Relaxed surfaces of Mo5O12 (Ia-3d)

Miller indices refer to the conventional cell with roughly a = 13.1 Å. A slab's termination, or an adsorbate's site, needn't be the most stable one. Unless it was free, the lattice is the bulk crystal's, which may come from another functional.

A (100) slab (40 Mo and 96 O atoms), relaxed in r2SCAN+U with the first 76 atoms held:
136
Lattice="13.164 0 0 0 13.164 0 0 0 30.4281" pbc="T T F"
Mo 0 1.645 11.923
Mo 3.291 3.291 11.923
Mo 9.873 3.291 11.923
Mo 6.582 4.936 11.923
Mo 0 8.227 11.923
Mo 3.291 9.873 11.923
Mo 9.873 9.873 11.923
Mo 6.582 11.518 11.923
O 11.822 2.689 12.414
O 5.24 3.893 12.414
O 1.342 9.271 12.414
O 7.924 10.475 12.414
O 9.382 1.342 12.525
O 2.8 5.24 12.525
O 3.782 7.924 12.525
O 10.364 11.822 12.525
O 0.491 0.602 13.265
O 7.073 5.98 13.265
O 12.673 7.184 13.265
O 6.091 12.562 13.265
Mo 9.873 0 13.569
Mo 3.291 6.582 13.569
O 2.689 2.8 13.872
O 9.271 3.782 13.872
O 10.475 9.382 13.872
O 3.893 10.364 13.872
O 11.215 0.491 14.612
O 4.633 6.091 14.612
O 1.949 7.073 14.612
O 8.531 12.673 14.612
O 7.184 1.949 14.723
O 0.602 4.633 14.723
O 5.98 8.531 14.723
O 12.562 11.215 14.723
Mo 0 0 15.214
Mo 6.582 0 15.214
Mo 1.645 3.291 15.214
Mo 8.227 3.291 15.214
Mo 0 6.582 15.214
Mo 6.582 6.582 15.214
Mo 4.936 9.873 15.214
Mo 11.518 9.873 15.214
O 0.602 1.949 15.705
O 7.184 4.633 15.705
O 12.562 8.531 15.705
O 5.98 11.215 15.705
O 4.633 0.491 15.816
O 11.215 6.091 15.816
O 8.531 7.073 15.816
O 1.949 12.673 15.816
O 9.271 2.8 16.556
O 2.689 3.782 16.556
O 3.893 9.382 16.556
O 10.475 10.364 16.556
Mo 3.291 0 16.86
Mo 9.873 6.582 16.86
O 7.073 0.602 17.163
O 0.491 5.98 17.163
O 6.091 7.184 17.163
O 12.673 12.562 17.163
O 2.8 1.342 17.903
O 9.382 5.24 17.903
O 10.364 7.924 17.903
O 3.782 11.822 17.903
O 5.24 2.689 18.014
O 11.822 3.893 18.014
O 7.924 9.271 18.014
O 1.342 10.475 18.014
Mo 6.582 1.645 18.505
Mo 3.291 3.291 18.505
Mo 9.873 3.291 18.505
Mo 0 4.936 18.505
Mo 6.582 8.227 18.505
Mo 3.291 9.873 18.505
Mo 9.873 9.873 18.505
Mo 0 11.518 18.505
O 10.36 3.382 7.179
O 2.815 9.937 7.171
O 12.343 1.551 8.066
O 0.808 8.143 8.068
Mo 11.439 3.094 8.439
Mo 1.727 9.677 8.429
O 0.586 11.106 8.538
O 12.591 4.51 8.576
Mo 13.105 6.466 8.797
Mo 0.062 13.052 8.797
O 1.943 0.321 9.143
O 11.222 6.894 9.128
O 8.563 5.997 9.316
O 4.596 12.573 9.325
O 10.545 2.911 9.956
O 2.614 9.503 9.952
Mo 9.828 6.564 10.264
Mo 3.336 13.147 10.276
O 12.625 0.573 10.591
O 6.01 5.888 10.639
O 0.532 7.15 10.591
O 7.154 12.469 10.638
O 3.844 1.532 11.072
O 9.331 8.12 11.056
O 1.338 2.682 11.4
O 7.961 3.882 11.423
O 10.323 5.314 11.433
O 11.83 9.268 11.398
O 5.201 10.467 11.425
O 2.837 11.897 11.443
O 7.916 2.686 19.03
O 1.381 3.885 19.003
O 3.745 5.315 18.985
O 5.244 9.264 19.028
O 11.785 10.464 19.005
O 9.423 11.896 18.995
O 10.415 1.538 19.372
O 2.738 8.114 19.356
O 6.05 0.568 19.837
O 12.592 5.887 19.79
O 7.121 7.155 19.837
O 0.572 12.47 19.79
Mo 3.246 6.565 20.153
Mo 9.918 13.146 20.164
O 3.968 2.921 20.476
O 9.201 9.493 20.472
O 1.986 5.991 21.103
O 11.183 12.579 21.112
O 8.524 0.312 21.3
O 4.639 6.903 21.285
Mo 6.52 6.47 21.631
Mo 6.641 13.048 21.631
O 5.996 4.524 21.89
O 7.155 11.092 21.852
Mo 4.855 3.095 21.999
Mo 8.307 9.676 21.989
O 5.774 1.561 22.36
O 7.403 8.133 22.362
O 9.386 9.964 23.249
O 3.767 3.355 23.257

A (100) slab (40 Mo and 96 O atoms), relaxed in r2SCAN+U:
136
Lattice="13.164 0 0 0 13.164 0 0 0 29.8306" pbc="T T F"
O 3.869 5.344 7.157
O 2.714 7.812 7.152
Mo 3.292 6.581 8.162
O 10.484 3.776 8.568
O 9.265 9.388 8.568
O 3.735 2.993 8.713
O 2.847 10.166 8.708
O 1.889 5.95 9.232
O 4.698 7.216 9.226
O 12.302 1.66 9.252
O 7.446 11.504 9.25
O 5.874 4.684 9.604
O 0.706 8.48 9.605
Mo 11.468 3.221 9.818
Mo 8.28 9.942 9.817
O 5.98 1.709 9.88
Mo 4.906 3.214 9.899
Mo 1.677 9.948 9.897
O 0.607 11.457 9.879
Mo 0.139 0.2 10.129
Mo 0.188 6.504 10.063
Mo 6.395 6.66 10.063
Mo 6.446 12.964 10.127
O 12.659 4.493 10.214
O 7.09 8.67 10.213
O 8.464 6.208 10.525
O 11.283 6.953 10.524
O 1.922 0.416 11.086
O 4.661 12.753 11.085
O 10.425 2.9 11.24
O 9.323 10.266 11.239
O 4.057 3.417 11.459
Mo 9.873 6.582 11.519
O 2.53 9.745 11.455
O 12.512 0.974 11.816
O 7.236 12.19 11.814
O 6.095 6.092 12.003
O 0.487 7.071 12.003
Mo 3.292 0.001 12.139
O 10.286 5.249 12.612
O 9.462 7.917 12.609
O 7.845 3.878 12.733
O 11.902 9.287 12.733
O 1.354 2.838 12.87
O 5.23 10.326 12.867
O 3.744 1.326 13.193
Mo 13.092 1.872 13.245
Mo 9.817 3.34 13.192
Mo 9.93 9.825 13.191
Mo 6.655 11.293 13.243
O 2.84 11.837 13.189
Mo 6.579 4.976 13.302
Mo 0.004 8.188 13.302
Mo 3.314 3.341 13.399
Mo 3.27 9.823 13.396
O 9.408 1.353 13.807
O 11.791 2.919 13.788
O 7.956 10.247 13.788
O 10.34 11.812 13.807
O 5.237 3.975 13.879
O 2.789 5.28 13.897
O 3.794 7.884 13.895
O 1.346 9.189 13.877
O 0.332 0.679 14.481
O 6.25 12.486 14.478
O 7.125 5.953 14.664
O 12.622 7.213 14.665
Mo 9.874 0 14.848
Mo 3.291 6.583 14.982
O 9.244 3.834 15.166
O 10.504 9.331 15.166
O 3.97 10.205 15.35
O 2.613 2.959 15.353
O 11.175 0.503 15.936
O 8.571 12.662 15.934
O 7.266 1.946 15.951
O 0.374 4.665 16.043
O 4.644 6.117 16.023
O 1.939 7.049 16.023
O 6.21 8.5 16.042
O 12.48 11.219 15.954
Mo 6.632 0.023 16.431
Mo 13.114 13.143 16.435
Mo 8.267 3.288 16.528
Mo 11.479 9.877 16.529
O 4.617 0.453 16.637
Mo 1.42 3.364 16.587
Mo 6.631 6.526 16.639
Mo 13.116 6.639 16.639
Mo 5.163 9.801 16.585
O 1.964 12.713 16.642
O 0.453 1.939 16.963
O 6.129 11.227 16.961
O 7.169 4.554 17.097
O 12.578 8.611 17.098
O 11.208 6.171 17.221
O 8.54 6.995 17.219
Mo 3.292 0.001 17.692
O 9.383 2.804 17.828
O 10.362 10.36 17.827
O 2.317 3.945 18.016
O 4.265 9.221 18.014
Mo 9.873 6.582 18.311
O 6.708 0.766 18.372
O 13.036 12.403 18.375
O 0.393 6.032 18.591
O 6.191 7.134 18.591
O 2.88 1.37 18.746
O 3.707 11.795 18.744
O 9.499 5.173 19.306
O 10.244 7.992 19.306
O 11.961 3.799 19.617
O 7.784 9.368 19.617
Mo 3.091 3.155 19.704
Mo 3.491 10.012 19.702
Mo 9.951 3.104 19.768
Mo 9.795 10.061 19.767
Mo 6.505 1.615 19.931
Mo 0.075 11.55 19.934
O 5 2.689 19.95
Mo 0.069 4.989 20.013
Mo 6.512 8.177 20.013
O 1.584 10.48 19.952
O 7.975 2.583 20.227
O 11.771 10.579 20.226
O 10.507 1.407 20.605
O 1.631 4.155 20.58
O 4.951 9.011 20.579
O 9.241 11.762 20.599
O 6.284 0.444 21.118
O 0.293 12.72 21.123
O 12.679 5.974 21.262
O 7.067 7.193 21.263
Mo 9.872 0.001 21.668
O 8.635 0.578 22.674
O 11.103 12.587 22.679
